Relaxed structures: P-3m1 BaMg2P2(0001) on P63/mmc MoSe2(0001)

7 cells of BaMg2P2(0001) on 12 of MoSe2(0001), with [5-4-10] along [1-100]; the film is strained by −0.4% and −0.4% in the plane and +0.2% along its normal. The learned potential PET-MAD placed the film on the substrate, for up to three pairs of terminations. DFT then relaxed up to 6 Å on each side of the interface, with the rest of the substrate held and the rest of the film rigid, and the same atoms of each slab alone.

The interface (21 Ba, 42 Mg, 48 Mo, 42 P and 96 Se atoms), relaxed in r2SCAN+rVV10:
249
Lattice="0 11.466 0 -9.9299 -5.733 0 0 0 60.48" pbc="T T F"
Se -9.925 -1.911 6.972
Se -6.615 -1.911 6.972
Se -8.27 0.955 6.972
Se -4.96 0.955 6.972
Se -1.65 0.955 6.972
Se -9.925 3.822 6.972
Se -6.615 3.822 6.972
Se -3.305 3.822 6.972
Se -8.27 6.688 6.972
Se -4.96 6.688 6.972
Se -1.65 6.688 6.972
Se -3.305 9.555 6.972
Mo -9.927 -3.823 8.626
Mo -8.272 -0.956 8.626
Mo -4.962 -0.956 8.626
Mo -9.927 1.91 8.626
Mo -6.617 1.91 8.626
Mo -3.307 1.91 8.626
Mo -8.272 4.777 8.626
Mo -4.962 4.777 8.626
Mo -1.652 4.777 8.626
Mo -6.617 7.643 8.626
Mo -3.307 7.643 8.626
Mo -1.652 10.51 8.626
Se -9.928 -1.912 10.275
Se -6.617 -1.912 10.275
Se -8.273 0.954 10.275
Se -4.963 0.954 10.275
Se -1.653 0.954 10.275
Se -9.928 3.821 10.275
Se -6.617 3.821 10.275
Se -3.308 3.821 10.275
Se -8.273 6.687 10.275
Se -4.963 6.687 10.275
Se -1.653 6.687 10.275
Se -3.308 9.554 10.275
Se -6.62 -3.822 13.56
Se -8.275 -0.955 13.56
Se -4.965 -0.956 13.56
Se -1.655 -0.956 13.56
Se -6.62 1.911 13.56
Se -3.31 1.911 13.56
Se 0 1.911 13.56
Se -8.275 4.778 13.56
Se -4.965 4.777 13.56
Se -1.655 4.777 13.56
Se -3.31 7.644 13.56
Se 0 7.644 13.56
Mo -8.275 -4.777 15.219
Mo -6.62 -1.911 15.219
Mo -3.31 -1.911 15.219
Mo -8.275 0.956 15.219
Mo -4.965 0.956 15.219
Mo -1.655 0.956 15.219
Mo -6.62 3.822 15.219
Mo -3.31 3.822 15.219
Mo 0 3.822 15.219
Mo -4.965 6.688 15.219
Mo -1.655 6.688 15.219
Mo 0 9.555 15.219
Se -6.62 -3.822 16.879
Se -8.275 -0.955 16.879
Se -4.965 -0.956 16.879
Se -1.655 -0.956 16.879
Se -6.62 1.911 16.879
Se -3.31 1.911 16.879
Se 0 1.911 16.879
Se -8.275 4.778 16.879
Se -4.965 4.777 16.879
Se -1.655 4.777 16.879
Se -3.31 7.644 16.879
Se 0 7.644 16.879
Se -8.275 -4.777 20.123
Se -6.62 -1.911 20.123
Se -3.31 -1.911 20.123
Se -8.275 0.956 20.123
Se -4.965 0.956 20.123
Se -1.655 0.956 20.123
Se -6.62 3.822 20.123
Se -3.31 3.822 20.123
Se 0 3.822 20.123
Se -4.965 6.688 20.123
Se -1.655 6.688 20.123
Se 0 9.555 20.123
Mo -6.62 -3.822 21.782
Mo -8.275 -0.955 21.782
Mo -4.965 -0.956 21.782
Mo -1.655 -0.956 21.782
Mo -6.62 1.911 21.782
Mo -3.31 1.911 21.782
Mo 0 1.911 21.782
Mo -8.275 4.778 21.782
Mo -4.965 4.777 21.782
Mo -1.655 4.777 21.782
Mo -3.31 7.644 21.782
Mo 0 7.644 21.782
Se -8.275 -4.777 23.442
Se -6.62 -1.911 23.442
Se -3.31 -1.911 23.442
Se -8.275 0.956 23.442
Se -4.965 0.956 23.442
Se -1.655 0.956 23.442
Se -6.62 3.822 23.442
Se -3.31 3.822 23.442
Se 0 3.822 23.442
Se -4.965 6.688 23.442
Se -1.655 6.688 23.442
Se 0 9.555 23.442
Se -6.647 -3.825 26.64
Se -4.973 -0.944 26.639
Se -3.313 7.627 26.628
Se -8.296 -0.945 26.678
Se -6.634 1.913 26.708
Se -3.313 1.906 26.68
Se -0.013 1.912 26.679
Se -8.287 4.767 26.702
Se -4.987 4.753 26.674
Se -1.669 4.76 26.675
Se 0.001 7.635 26.696
Se -1.643 10.508 26.665
Mo -8.287 -4.767 28.331
Mo -6.621 -1.913 28.292
Mo -4.958 0.944 28.333
Mo -1.661 0.947 28.335
Mo -3.323 3.817 28.337
Mo -0.012 3.818 28.34
Mo -4.98 6.693 28.283
Mo -1.68 6.674 28.317
Mo -3.32 9.541 28.277
Mo -8.282 0.941 28.364
Mo -6.629 3.828 28.365
Mo -0.021 9.546 28.354
Se -3.338 7.643 29.944
Se -6.617 -3.81 29.959
Se -8.266 -0.989 29.998
Se -4.958 -0.982 29.956
Se -1.697 -0.971 29.987
Se -6.607 1.899 30.007
Se -3.305 1.904 30.007
Se -0.013 1.912 30.009
Se -8.3 4.797 30.007
Se -4.963 4.81 29.993
Se -1.674 4.77 30.003
Se -0.036 7.618 30.003
Mg -7.497 -2.115 32.795
Mg -3.215 -1.293 32.804
Mg -6.08 1.967 32.797
Mg -1.808 2.785 32.785
Mg -8.878 5.23 32.792
Mg -4.643 6.034 32.799
Mg -0.371 6.905 32.789
P -9.853 -1.302 33.439
P -5.596 -0.487 33.449
P -1.321 0.337 33.44
P -7.004 6.879 33.443
P -2.747 7.704 33.435
P -8.422 2.791 33.483
P -4.167 3.591 33.452
Ba -9.368 -3.762 35.578
Ba -5.115 -2.946 35.58
Ba -7.958 0.332 35.586
Ba -3.695 1.147 35.582
Ba -6.53 4.422 35.588
Ba -2.278 5.244 35.578
Ba -0.855 9.344 35.584
P -7.478 -2.126 37.691
P -3.223 -1.307 37.691
P -6.06 1.969 37.691
P -1.804 2.788 37.691
P -8.897 5.245 37.691
P -4.641 6.064 37.691
P -0.386 6.883 37.691
Mg -9.843 -1.307 38.452
Mg -5.587 -0.488 38.452
Mg -1.331 0.331 38.452
Mg -8.424 2.788 38.452
Mg -4.168 3.607 38.452
Mg -7.005 6.883 38.452
Mg -2.75 7.702 38.452
Mg -7.478 -2.126 40.314
Mg -3.223 -1.307 40.314
Mg -6.06 1.969 40.314
Mg -1.804 2.788 40.314
Mg -8.897 5.245 40.314
Mg -4.641 6.064 40.314
Mg -0.386 6.883 40.314
P -9.843 -1.307 41.074
P -5.587 -0.488 41.074
P -1.331 0.331 41.074
P -8.424 2.788 41.074
P -4.168 3.607 41.074
P -7.005 6.883 41.074
P -2.75 7.702 41.074
Ba -9.37 -3.764 43.181
Ba -5.114 -2.945 43.181
Ba -7.951 0.331 43.181
Ba -3.696 1.15 43.181
Ba -6.533 4.426 43.181
Ba -2.277 5.245 43.181
Ba -0.858 9.34 43.181
P -7.478 -2.126 45.288
P -3.223 -1.307 45.288
P -6.06 1.969 45.288
P -1.804 2.788 45.288
P -8.897 5.245 45.288
P -4.641 6.064 45.288
P -0.386 6.883 45.288
Mg -9.843 -1.307 46.048
Mg -5.587 -0.488 46.048
Mg -1.331 0.331 46.048
Mg -8.424 2.788 46.048
Mg -4.168 3.607 46.048
Mg -7.005 6.883 46.048
Mg -2.75 7.702 46.048
Mg -7.478 -2.126 47.91
Mg -3.223 -1.307 47.91
Mg -6.06 1.969 47.91
Mg -1.804 2.788 47.91
Mg -8.897 5.245 47.91
Mg -4.641 6.064 47.91
Mg -0.386 6.883 47.91
P -9.843 -1.307 48.671
P -5.587 -0.488 48.671
P -1.331 0.331 48.671
P -8.424 2.788 48.671
P -4.168 3.607 48.671
P -7.005 6.883 48.671
P -2.75 7.702 48.671
Ba -9.373 -3.764 50.761
Ba -5.117 -2.945 50.761
Ba -7.954 0.331 50.761
Ba -3.699 1.15 50.761
Ba -6.536 4.426 50.761
Ba -2.28 5.245 50.761
Ba -0.861 9.34 50.761
P -7.477 -2.124 52.946
P -3.221 -1.305 52.946
P -6.058 1.971 52.946
P -1.802 2.79 52.946
P -8.895 5.247 52.946
P -4.64 6.066 52.946
P -0.384 6.885 52.946
Mg -9.842 -1.302 53.504
Mg -5.586 -0.483 53.504
Mg -1.331 0.336 53.504
Mg -8.423 2.793 53.504
Mg -4.168 3.612 53.504
Mg -7.005 6.888 53.504
Mg -2.749 7.707 53.504

The strained slab of P-3m1 BaMg2P2(0001) alone (21 Ba, 42 Mg and 42 P atoms), relaxed in r2SCAN+rVV10:
105
Lattice="0 11.466 0 -9.9299 -5.733 0 0 0 34.56" pbc="T T F"
Mg -7.478 -2.128 6.942
Mg -3.222 -1.309 6.942
Mg -6.059 1.967 6.942
Mg -1.803 2.786 6.942
Mg -8.896 5.243 6.942
Mg -4.64 6.062 6.942
Mg -0.385 6.881 6.942
P -9.842 -1.309 7.514
P -5.586 -0.49 7.514
P -1.33 0.329 7.514
P -8.423 2.786 7.514
P -4.167 3.605 7.514
P -7.005 6.881 7.514
P -2.749 7.7 7.514
Ba -9.368 -3.766 9.682
Ba -5.112 -2.947 9.682
Ba -7.949 0.329 9.683
Ba -3.694 1.148 9.682
Ba -6.531 4.424 9.682
Ba -2.275 5.243 9.683
Ba -0.856 9.338 9.682
P -7.475 -2.128 11.791
P -3.22 -1.309 11.791
P -6.057 1.967 11.791
P -1.801 2.786 11.791
P -8.894 5.243 11.791
P -4.638 6.062 11.791
P -0.383 6.881 11.791
Mg -9.84 -1.309 12.552
Mg -5.584 -0.49 12.552
Mg -1.328 0.329 12.552
Mg -8.421 2.786 12.552
Mg -4.165 3.605 12.552
Mg -7.003 6.881 12.552
Mg -2.747 7.7 12.552
Mg -7.475 -2.128 14.413
Mg -3.22 -1.309 14.413
Mg -6.057 1.967 14.413
Mg -1.801 2.786 14.413
Mg -8.894 5.243 14.413
Mg -4.638 6.062 14.413
Mg -0.383 6.881 14.413
P -9.84 -1.309 15.174
P -5.584 -0.49 15.174
P -1.328 0.329 15.174
P -8.421 2.786 15.174
P -4.165 3.605 15.174
P -7.003 6.881 15.174
P -2.747 7.7 15.174
Ba -9.367 -3.766 17.281
Ba -5.111 -2.947 17.281
Ba -7.948 0.329 17.281
Ba -3.693 1.148 17.281
Ba -6.53 4.424 17.281
Ba -2.274 5.243 17.281
Ba -0.856 9.338 17.281
P -7.475 -2.128 19.387
P -3.22 -1.309 19.387
P -6.057 1.967 19.387
P -1.801 2.786 19.387
P -8.894 5.243 19.387
P -4.638 6.062 19.387
P -0.383 6.881 19.387
Mg -9.84 -1.309 20.148
Mg -5.584 -0.49 20.148
Mg -1.328 0.329 20.148
Mg -8.421 2.786 20.148
Mg -4.165 3.605 20.148
Mg -7.003 6.881 20.148
Mg -2.747 7.7 20.148
Mg -7.475 -2.128 22.01
Mg -3.22 -1.309 22.01
Mg -6.057 1.967 22.01
Mg -1.801 2.786 22.01
Mg -8.894 5.243 22.01
Mg -4.638 6.062 22.01
Mg -0.383 6.881 22.01
P -9.84 -1.309 22.77
P -5.584 -0.49 22.77
P -1.328 0.329 22.77
P -8.421 2.786 22.77
P -4.165 3.605 22.77
P -7.003 6.881 22.77
P -2.747 7.7 22.77
Ba -9.37 -3.766 24.86
Ba -5.114 -2.947 24.86
Ba -7.951 0.33 24.86
Ba -3.696 1.149 24.86
Ba -6.533 4.425 24.86
Ba -2.277 5.244 24.86
Ba -0.859 9.338 24.86
P -7.474 -2.125 27.046
P -3.218 -1.306 27.046
P -6.055 1.97 27.046
P -1.8 2.789 27.046
P -8.892 5.246 27.046
P -4.637 6.065 27.046
P -0.381 6.884 27.046
Mg -9.839 -1.303 27.604
Mg -5.583 -0.484 27.604
Mg -1.328 0.335 27.604
Mg -8.42 2.792 27.604
Mg -4.165 3.611 27.604
Mg -7.002 6.887 27.604
Mg -2.746 7.706 27.604
